Relaxed structures from a DFT study of the fcc Rh(111) / 4 atomic planes of hcp Re(0001) / fcc Rh(111) junction

They can include metastable forms and reference structures, such as a clean host or a free molecule. Learned potentials proposed many of the starting structures, and made any amorphous part.

The stack (Re16Rh40), relaxed in r2SCAN under constraints:
56
Lattice="5.4221 0 0 -2.7111 4.6957 0 0 0 42" pbc="T T F"
Rh 0 1.565 6.5
Rh 2.711 1.565 6.5
Rh -1.356 3.913 6.5
Rh 1.356 3.913 6.5
Rh 1.356 0.783 8.684
Rh 4.067 0.783 8.684
Rh 0 3.13 8.684
Rh 2.711 3.13 8.684
Rh -1.352 2.347 10.835
Rh 1.359 2.347 10.835
Rh -2.707 4.695 10.835
Rh 0.004 4.695 10.835
Rh 0.003 1.566 13.025
Rh 2.714 1.566 13.025
Rh -1.352 3.914 13.025
Rh 1.359 3.914 13.025
Rh 0 0.004 15.279
Rh 2.711 0.004 15.279
Rh -1.355 2.352 15.279
Rh 1.356 2.352 15.279
Re -0.001 1.569 17.412
Re 2.71 1.569 17.412
Re -1.357 3.917 17.412
Re 1.354 3.917 17.412
Re 0 0.005 19.667
Re 2.711 0.005 19.667
Re -1.355 2.353 19.667
Re 1.356 2.353 19.667
Re -0.001 1.569 21.911
Re 2.71 1.569 21.911
Re -1.357 3.917 21.911
Re 1.355 3.917 21.911
Re -0.001 0.005 24.162
Re 2.71 0.005 24.162
Re -1.357 2.353 24.162
Re 1.355 2.353 24.162
Rh -0.002 1.57 26.303
Rh 2.709 1.57 26.303
Rh -1.357 3.918 26.303
Rh 1.354 3.918 26.303
Rh 2.708 0.002 28.551
Rh 5.419 0.002 28.551
Rh 1.353 2.35 28.551
Rh 4.064 2.35 28.551
Rh 1.356 0.784 30.741
Rh 4.067 0.784 30.741
Rh 0.001 3.132 30.741
Rh 2.712 3.132 30.741
Rh -0.002 1.566 32.896
Rh 2.709 1.566 32.896
Rh -1.358 3.914 32.896
Rh 1.354 3.914 32.896
Rh 2.709 0.001 35.079
Rh 5.42 0.001 35.079
Rh 1.354 2.349 35.079
Rh 4.065 2.349 35.079

The stack (Re16Rh40), relaxed in r2SCAN under constraints:
56
Lattice="5.4221 0 0 -2.7111 4.6957 0 0 0 42" pbc="T T F"
Rh 0 1.565 6.5
Rh 2.711 1.565 6.5
Rh -1.356 3.913 6.5
Rh 1.356 3.913 6.5
Rh 1.356 0.783 8.684
Rh 4.067 0.783 8.684
Rh 0 3.13 8.684
Rh 2.711 3.13 8.684
Rh 0.003 0 10.838
Rh 2.714 0 10.838
Rh -1.353 2.348 10.838
Rh 1.358 2.348 10.838
Rh -0.001 1.566 13.028
Rh 2.71 1.566 13.028
Rh -1.356 3.914 13.028
Rh 1.355 3.914 13.028
Rh 1.356 0.786 15.276
Rh 4.067 0.786 15.276
Rh 0 3.134 15.276
Rh 2.711 3.134 15.276
Re 0.001 1.569 17.417
Re 2.712 1.569 17.417
Re -1.355 3.917 17.417
Re 1.356 3.917 17.417
Re 1.356 0.785 19.668
Re 4.068 0.785 19.668
Re 0.001 3.133 19.668
Re 2.712 3.133 19.668
Re 0.002 1.569 21.912
Re 2.713 1.569 21.912
Re -1.353 3.917 21.912
Re 1.358 3.917 21.912
Re 1.356 0.785 24.167
Re 4.067 0.785 24.167
Re 0.001 3.133 24.167
Re 2.712 3.133 24.167
Rh 0.002 1.568 26.3
Rh 2.713 1.568 26.3
Rh -1.353 3.916 26.3
Rh 1.358 3.916 26.3
Rh 1.361 0.783 28.554
Rh 4.072 0.783 28.554
Rh 0.005 3.13 28.554
Rh 2.716 3.13 28.554
Rh 0.006 1.563 30.744
Rh 2.717 1.563 30.744
Rh -1.35 3.911 30.744
Rh 1.361 3.911 30.744
Rh -1.354 2.347 32.896
Rh 1.358 2.347 32.896
Rh -2.709 4.694 32.896
Rh 0.002 4.694 32.896
Rh 1.358 0.781 35.079
Rh 4.069 0.781 35.079
Rh 0.002 3.129 35.079
Rh 2.713 3.129 35.079

The stack (Re16Rh40), relaxed in r2SCAN under constraints:
56
Lattice="5.4221 0 0 -2.7111 4.6957 0 0 0 42" pbc="T T F"
Rh 0 1.565 6.5
Rh 2.711 1.565 6.5
Rh -1.356 3.913 6.5
Rh 1.356 3.913 6.5
Rh 1.356 0.783 8.684
Rh 4.067 0.783 8.684
Rh 0 3.13 8.684
Rh 2.711 3.13 8.684
Rh 0.003 0 10.838
Rh 2.714 0 10.838
Rh -1.353 2.348 10.838
Rh 1.358 2.348 10.838
Rh -0.001 1.566 13.028
Rh 2.71 1.566 13.028
Rh -1.356 3.914 13.028
Rh 1.355 3.914 13.028
Rh 1.356 0.786 15.276
Rh 4.067 0.786 15.276
Rh 0 3.133 15.276
Rh 2.711 3.133 15.276
Re 0.001 1.569 17.419
Re 2.712 1.569 17.419
Re -1.355 3.917 17.419
Re 1.356 3.917 17.419
Re 1.356 0.785 19.666
Re 4.067 0.785 19.666
Re 0.001 3.133 19.666
Re 2.712 3.133 19.666
Re 0.002 1.57 21.916
Re 2.713 1.57 21.916
Re -1.354 3.917 21.916
Re 1.357 3.917 21.916
Re 1.357 0.786 24.163
Re 4.068 0.786 24.163
Re 0.002 3.134 24.163
Re 2.713 3.134 24.163
Rh 0.002 1.569 26.306
Rh 2.713 1.569 26.306
Rh -1.353 3.917 26.306
Rh 1.358 3.917 26.306
Rh 1.359 0.788 28.554
Rh 4.07 0.788 28.554
Rh 0.003 3.136 28.554
Rh 2.715 3.136 28.554
Rh 0 0.006 30.744
Rh 2.711 0.006 30.744
Rh -1.356 2.354 30.744
Rh 1.355 2.354 30.744
Rh 0.003 1.572 32.898
Rh 2.714 1.572 32.898
Rh -1.353 3.92 32.898
Rh 1.358 3.92 32.898
Rh 1.358 0.789 35.082
Rh 4.069 0.789 35.082
Rh 0.003 3.137 35.082
Rh 2.714 3.137 35.082

The stack (Re16Rh40), relaxed in r2SCAN under constraints:
56
Lattice="5.4221 0 0 -2.7111 4.6957 0 0 0 42" pbc="T T F"
Rh 0 1.565 6.5
Rh 2.711 1.565 6.5
Rh -1.356 3.913 6.5
Rh 1.356 3.913 6.5
Rh 1.356 0.783 8.684
Rh 4.067 0.783 8.684
Rh 0 3.13 8.684
Rh 2.711 3.13 8.684
Rh -1.352 2.347 10.835
Rh 1.359 2.347 10.835
Rh -2.708 4.695 10.835
Rh 0.003 4.695 10.835
Rh 0.003 1.566 13.025
Rh 2.715 1.566 13.025
Rh -1.352 3.914 13.025
Rh 1.359 3.914 13.025
Rh 0 0.004 15.279
Rh 2.711 0.004 15.279
Rh -1.356 2.352 15.279
Rh 1.355 2.352 15.279
Re -0.001 1.569 17.411
Re 2.71 1.569 17.411
Re -1.357 3.917 17.411
Re 1.354 3.917 17.411
Re 0 0.005 19.669
Re 2.711 0.005 19.669
Re -1.356 2.353 19.669
Re 1.355 2.353 19.669
Re -0.002 1.57 21.906
Re 2.709 1.57 21.906
Re -1.357 3.917 21.906
Re 1.354 3.917 21.906
Re -0.001 0.006 24.165
Re 2.71 0.006 24.165
Re -1.356 2.354 24.165
Re 1.355 2.354 24.165
Rh -0.002 1.571 26.297
Rh 2.709 1.571 26.297
Rh -1.358 3.919 26.297
Rh 1.354 3.919 26.297
Rh 2.706 0.009 28.551
Rh 5.417 0.009 28.551
Rh 1.35 2.356 28.551
Rh 4.061 2.356 28.551
Rh -0.005 1.576 30.741
Rh 2.706 1.576 30.741
Rh -1.361 3.923 30.741
Rh 1.35 3.923 30.741
Rh 1.353 0.792 32.892
Rh 4.064 0.792 32.892
Rh -0.002 3.14 32.892
Rh 2.709 3.14 32.892
Rh -0.002 0.01 35.076
Rh 2.709 0.01 35.076
Rh -1.358 2.358 35.076
Rh 1.353 2.358 35.076

The stack (Re16Rh40), relaxed in r2SCAN under constraints:
56
Lattice="5.4221 0 0 -2.7111 4.6957 0 0 0 42" pbc="T T F"
Rh 0 1.565 6.5
Rh 2.711 1.565 6.5
Rh -1.356 3.913 6.5
Rh 1.356 3.913 6.5
Rh 1.356 0.783 8.684
Rh 4.067 0.783 8.684
Rh 0 3.13 8.684
Rh 2.711 3.13 8.684
Rh 0.003 0.001 10.835
Rh 2.714 0.001 10.835
Rh -1.352 2.349 10.835
Rh 1.359 2.349 10.835
Rh 0 1.566 13.022
Rh 2.711 1.566 13.022
Rh -1.356 3.914 13.022
Rh 1.356 3.914 13.022
Rh 1.354 0.787 15.292
Rh 4.065 0.787 15.292
Rh -0.002 3.135 15.292
Rh 2.709 3.135 15.292
Re -0.002 0.005 17.445
Re 2.709 0.005 17.445
Re -1.358 2.353 17.445
Re 1.353 2.353 17.445
Re 1.352 0.789 19.683
Re 4.063 0.789 19.683
Re -0.003 3.136 19.683
Re 2.708 3.136 19.683
Re 2.707 0.004 21.941
Re 5.418 0.004 21.941
Re 1.351 2.352 21.941
Re 4.062 2.352 21.941
Re 1.352 0.788 24.183
Re 4.063 0.788 24.183
Re -0.003 3.136 24.183
Re 2.708 3.136 24.183
Rh 2.707 0.005 26.326
Rh 5.418 0.005 26.326
Rh 1.352 2.353 26.326
Rh 4.063 2.353 26.326
Rh 1.35 0.786 28.574
Rh 4.062 0.786 28.574
Rh -0.005 3.134 28.574
Rh 2.706 3.134 28.574
Rh -0.001 1.568 30.764
Rh 2.71 1.568 30.764
Rh -1.357 3.916 30.764
Rh 1.354 3.916 30.764
Rh 2.707 0.002 32.919
Rh 5.418 0.002 32.919
Rh 1.351 2.35 32.919
Rh 4.062 2.35 32.919
Rh 1.351 0.785 35.102
Rh 4.062 0.785 35.102
Rh -0.004 3.133 35.102
Rh 2.707 3.133 35.102

The stack (Re16Rh40), relaxed in r2SCAN under constraints:
56
Lattice="5.4221 0 0 -2.7111 4.6957 0 0 0 42" pbc="T T F"
Rh 0 1.565 6.5
Rh 2.711 1.565 6.5
Rh -1.356 3.913 6.5
Rh 1.356 3.913 6.5
Rh 1.356 0.783 8.684
Rh 4.067 0.783 8.684
Rh 0 3.13 8.684
Rh 2.711 3.13 8.684
Rh 0.003 0 10.838
Rh 2.714 0 10.838
Rh -1.353 2.348 10.838
Rh 1.358 2.348 10.838
Rh -0.001 1.566 13.028
Rh 2.71 1.566 13.028
Rh -1.356 3.914 13.028
Rh 1.355 3.914 13.028
Rh 1.356 0.786 15.276
Rh 4.067 0.786 15.276
Rh 0 3.133 15.276
Rh 2.711 3.133 15.276
Re 0.001 1.569 17.42
Re 2.712 1.569 17.42
Re -1.355 3.916 17.42
Re 1.356 3.916 17.42
Re 1.356 0.784 19.661
Re 4.067 0.784 19.661
Re 0 3.132 19.661
Re 2.711 3.132 19.661
Re 0.001 1.569 21.919
Re 2.712 1.569 21.919
Re -1.355 3.917 21.919
Re 1.356 3.917 21.919
Re 1.357 0.785 24.157
Re 4.068 0.785 24.157
Re 0.002 3.133 24.157
Re 2.713 3.133 24.157
Rh 0.003 1.567 26.31
Rh 2.714 1.567 26.31
Rh -1.353 3.915 26.31
Rh 1.358 3.915 26.31
Rh -1.351 2.347 28.58
Rh 1.36 2.347 28.58
Rh -2.707 4.695 28.58
Rh 0.004 4.695 28.58
Rh 1.363 0.782 30.767
Rh 4.074 0.782 30.767
Rh 0.007 3.13 30.767
Rh 2.719 3.13 30.767
Rh 0.004 1.563 32.919
Rh 2.715 1.563 32.919
Rh -1.351 3.911 32.919
Rh 1.36 3.911 32.919
Rh -1.351 2.345 35.102
Rh 1.36 2.345 35.102
Rh -2.707 4.693 35.102
Rh 0.004 4.693 35.102

One of the parted halves (Re16Rh20), relaxed in r2SCAN with the first 8 atoms held:
36
Lattice="5.4221 0 0 -2.7111 4.6957 0 0 0 42" pbc="T T F"
Rh 0 1.565 6.5
Rh 2.711 1.565 6.5
Rh -1.356 3.913 6.5
Rh 1.356 3.913 6.5
Rh 1.356 0.783 8.684
Rh 4.067 0.783 8.684
Rh 0 3.13 8.684
Rh 2.711 3.13 8.684
Rh 0.002 0 10.839
Rh 2.713 0 10.839
Rh -1.354 2.348 10.839
Rh 1.357 2.348 10.839
Rh -0.002 1.566 13.028
Rh 2.709 1.566 13.028
Rh -1.358 3.914 13.028
Rh 1.353 3.914 13.028
Rh 1.352 0.784 15.271
Rh 4.063 0.784 15.271
Rh -0.003 3.131 15.271
Rh 2.708 3.131 15.271
Re -0.003 1.565 17.432
Re 2.708 1.565 17.432
Re -1.358 3.913 17.432
Re 1.353 3.913 17.432
Re 1.353 0.783 19.636
Re 4.064 0.783 19.636
Re -0.003 3.131 19.636
Re 2.708 3.131 19.636
Re 0.001 1.566 21.953
Re 2.711 1.566 21.953
Re -1.355 3.914 21.953
Re 1.356 3.914 21.953
Re 1.357 0.783 24.083
Re 4.068 0.783 24.083
Re 0.001 3.131 24.083
Re 2.712 3.131 24.083

One of the parted halves (Rh20), relaxed in r2SCAN with the first 8 atoms held:
20
Lattice="5.4221 0 0 -2.7111 4.6957 0 0 0 42" pbc="T T F"
Rh 0.003 1.572 32.898
Rh 2.714 1.572 32.898
Rh -1.353 3.92 32.898
Rh 1.358 3.92 32.898
Rh 1.358 0.789 35.082
Rh 4.069 0.789 35.082
Rh 0.003 3.137 35.082
Rh 2.714 3.137 35.082
Rh 0.003 1.574 26.407
Rh 2.713 1.574 26.406
Rh -1.353 3.922 26.407
Rh 1.358 3.922 26.406
Rh 1.356 0.788 28.544
Rh 4.066 0.787 28.544
Rh 0 3.136 28.544
Rh 2.71 3.135 28.545
Rh 0.001 0.005 30.724
Rh 2.712 0.006 30.725
Rh -1.355 2.353 30.725
Rh 1.357 2.353 30.725

One of the parted halves (Rh20, net moment 4.4 μB), relaxed in r2SCAN with the first 8 atoms held:
20
Lattice="5.4221 0 0 -2.7111 4.6957 0 0 0 42" pbc="T T F"
Rh 0.003 1.572 32.898
Rh 2.714 1.572 32.898
Rh -1.353 3.92 32.898
Rh 1.358 3.92 32.898
Rh 1.358 0.789 35.082
Rh 4.069 0.789 35.082
Rh 0.003 3.137 35.082
Rh 2.714 3.137 35.082
Rh 0.001 1.572 26.404
Rh 2.712 1.572 26.404
Rh -1.354 3.92 26.404
Rh 1.356 3.919 26.403
Rh 1.356 0.787 28.544
Rh 4.067 0.787 28.544
Rh 0.001 3.135 28.544
Rh 2.711 3.134 28.544
Rh 0.002 0.005 30.723
Rh 2.713 0.005 30.723
Rh -1.354 2.353 30.723
Rh 1.357 2.353 30.723
